Relaxed structures: Fm-3m SnTe(110) on I-42d CuGaS2(110)

3 cells of SnTe(110) on 2 of CuGaS2(110), with [1-1-2] along [1-10]; the film is strained by −3.3% and −4.7% in the plane and +3.5% along its normal. The learned potential PET-MAD placed the film on the substrate, for up to three pairs of terminations. DFT then relaxed up to 6 Å on each side of the interface, with the rest of the substrate held and the rest of the film rigid, and the same atoms of each slab alone.

The interface (24 Cu, 24 Ga, 48 S, 30 Sn and 30 Te atoms), relaxed in r2SCAN+rVV10:
156
Lattice="4.3727 6.0972 0 -8.5019 6.0972 0 0 0 57.6" pbc="T T F"
S -3.189 2.337 6.643
S -5.254 8.434 6.643
S -7.486 5.406 6.967
S -1.048 5.406 6.967
Cu -1.369 3.237 7.497
Ga -5.573 6.471 7.488
Ga 0.864 6.471 7.488
Cu -3.434 9.334 7.497
Cu -6.149 8.968 8.665
Cu 0.289 8.968 8.665
S -4.242 5.25 8.843
S 2.195 5.25 8.843
Ga -2.126 6.092 8.84
Ga 4.312 6.092 8.84
S 0.088 2.283 8.875
S -1.976 8.38 8.875
S -3.174 2.287 10.709
Ga -1.013 3.061 10.719
S -7.455 5.346 10.726
S -1.018 5.346 10.726
Cu -5.294 6.093 10.704
Cu 1.143 6.093 10.704
S -5.239 8.384 10.709
Ga -3.078 9.158 10.719
Cu 0 0 12.595
S 0.029 2.285 12.597
Ga -4.251 3.049 12.595
Ga 2.186 3.049 12.595
S -4.22 5.337 12.593
S 2.218 5.337 12.593
Cu -2.065 6.097 12.595
S -2.035 8.382 12.597
S -3.187 2.288 14.473
Cu -1.032 3.049 14.471
S -1.003 5.334 14.469
Ga -5.283 6.097 14.471
Ga 1.154 6.097 14.471
S -5.252 8.385 14.473
Cu -3.097 9.146 14.471
S -3.067 11.431 14.469
Ga 0 0 16.347
S 0.031 2.288 16.345
Cu -4.251 3.049 16.347
Cu 2.186 3.049 16.347
S -4.221 5.334 16.348
S 2.216 5.334 16.348
Ga -2.065 6.097 16.347
S -2.033 8.385 16.345
Ga -1.032 3.049 18.222
S -7.438 5.337 18.224
S -1.001 5.337 18.224
Cu -5.283 6.097 18.222
Cu 1.154 6.097 18.222
S -5.254 8.382 18.221
S 1.183 8.382 18.221
Ga -3.097 9.146 18.222
Cu 0 0 20.098
S 0.029 2.285 20.1
Ga -4.251 3.049 20.098
Ga 2.186 3.049 20.098
S -4.22 5.337 20.096
S 2.218 5.337 20.096
Cu -2.065 6.097 20.098
S -2.035 8.382 20.1
S -3.187 2.288 21.976
Cu -1.032 3.049 21.974
S -1.003 5.334 21.972
Ga -5.283 6.097 21.974
Ga 1.154 6.097 21.974
S -5.252 8.385 21.976
Cu -3.097 9.146 21.974
S -3.067 11.431 21.972
S 0.059 2.283 23.803
Ga -8.496 6.1 23.848
Ga -2.052 6.112 23.845
S -2.046 8.39 23.809
Cu 0.1 9.15 23.842
S -4.207 5.337 23.859
S 2.22 5.335 23.874
Cu -6.284 9.139 23.901
Ga -1.075 3.021 25.638
S -7.362 5.339 25.699
S -0.979 5.316 25.714
S 1.15 8.386 25.712
Ga -3.081 9.147 25.707
Cu -5.18 6.101 25.783
Cu 1.188 6.1 25.803
S -5.249 8.383 25.808
Cu -2.454 6.148 27.202
Cu -0.078 0.086 27.39
S -0.1 2.329 27.536
S -1.976 8.332 27.483
Ga -4.233 3.104 27.623
Ga 2.049 3.085 27.614
S 2.266 5.338 27.668
S -4.429 5.359 27.811
Sn -7.272 5.591 29.839
Te -3.02 2.447 29.908
Sn 1.024 5.549 30.022
Sn -2.66 5.644 30.094
Te 1.744 2.458 30.261
Te -2.882 8.613 30.521
Te 3.455 5.595 31.99
Te -5.053 5.561 32.091
Sn -0.605 8.638 32.311
Sn -0.704 2.53 32.485
Sn -4.894 8.656 32.551
Te -0.782 5.548 32.676
Te -2.839 2.477 34.816
Te 1.289 2.462 34.834
Sn -7.14 5.53 34.783
Sn -2.915 5.552 34.764
Sn 1.4 5.563 34.798
Te -2.777 8.585 34.881
Sn -0.773 2.478 37.064
Te -5.024 5.527 37.064
Te -0.732 5.527 37.064
Te 3.56 5.527 37.064
Sn -4.983 8.576 37.064
Sn -0.691 8.576 37.064
Te -2.918 2.478 39.383
Te 1.373 2.478 39.383
Sn -7.169 5.527 39.383
Sn -2.878 5.527 39.383
Sn 1.414 5.527 39.383
Te -2.837 8.576 39.383
Sn -0.773 2.478 41.701
Te -5.024 5.527 41.701
Te -0.732 5.527 41.701
Te 3.56 5.527 41.701
Sn -4.983 8.576 41.701
Sn -0.691 8.576 41.701
Te -2.918 2.478 44.02
Te 1.373 2.478 44.02
Sn -7.169 5.527 44.02
Sn -2.878 5.527 44.02
Sn 1.414 5.527 44.02
Te -2.837 8.576 44.02
Sn -0.773 2.478 46.338
Te -5.024 5.527 46.338
Te -0.732 5.527 46.338
Te 3.56 5.527 46.338
Sn -4.983 8.576 46.338
Sn -0.691 8.576 46.338
Te -2.919 2.475 48.764
Te 1.372 2.475 48.764
Sn -7.168 5.522 48.846
Sn -2.876 5.522 48.846
Sn 1.415 5.522 48.846
Te -2.838 8.572 48.764
Sn -0.776 2.476 50.863
Te -5.021 5.514 50.944
Te -0.73 5.514 50.944
Te 3.562 5.514 50.944
Sn -4.987 8.573 50.863
Sn -0.695 8.573 50.863

The strained slab of Fm-3m SnTe(110) alone (30 Sn and 30 Te atoms), relaxed in r2SCAN+rVV10:
60
Lattice="4.3727 6.0972 0 -8.5019 6.0972 0 0 0 34.56" pbc="T T F"
Te -2.911 2.5 6.911
Te 1.381 2.5 6.911
Te -2.829 8.597 6.911
Sn -7.151 5.592 7.085
Sn -2.86 5.592 7.084
Sn 1.431 5.592 7.085
Sn -0.763 2.507 8.989
Sn -4.973 8.605 8.989
Sn -0.681 8.604 8.989
Te -5.007 5.544 9.155
Te -0.717 5.544 9.156
Te 3.576 5.544 9.155
Te -2.908 2.497 11.533
Te 1.384 2.496 11.533
Te -2.826 8.594 11.533
Sn -7.154 5.564 11.592
Sn -2.862 5.564 11.593
Sn 1.429 5.564 11.592
Sn -0.76 2.501 13.774
Te -5.011 5.55 13.774
Te -0.719 5.55 13.774
Te 3.572 5.55 13.774
Sn -4.97 8.598 13.774
Sn -0.678 8.598 13.774
Te -2.905 2.501 16.092
Te 1.386 2.501 16.092
Sn -7.156 5.55 16.092
Sn -2.865 5.55 16.092
Sn 1.427 5.55 16.092
Te -2.824 8.598 16.092
Sn -0.76 2.501 18.41
Te -5.011 5.55 18.41
Te -0.719 5.55 18.41
Te 3.572 5.55 18.41
Sn -4.97 8.598 18.41
Sn -0.678 8.598 18.41
Te -2.905 2.501 20.729
Te 1.386 2.501 20.729
Sn -7.156 5.55 20.729
Sn -2.865 5.55 20.729
Sn 1.427 5.55 20.729
Te -2.824 8.598 20.729
Sn -0.76 2.501 23.047
Te -5.011 5.55 23.047
Te -0.719 5.55 23.047
Te 3.572 5.55 23.047
Sn -4.97 8.598 23.047
Sn -0.678 8.598 23.047
Te -2.906 2.498 25.473
Te 1.385 2.498 25.473
Te -2.825 8.595 25.473
Sn -7.155 5.545 25.555
Sn -2.863 5.545 25.555
Sn 1.428 5.545 25.555
Sn -0.763 2.499 27.572
Sn -4.974 8.596 27.572
Sn -0.682 8.596 27.572
Te -5.009 5.537 27.653
Te -0.717 5.537 27.653
Te 3.575 5.537 27.653
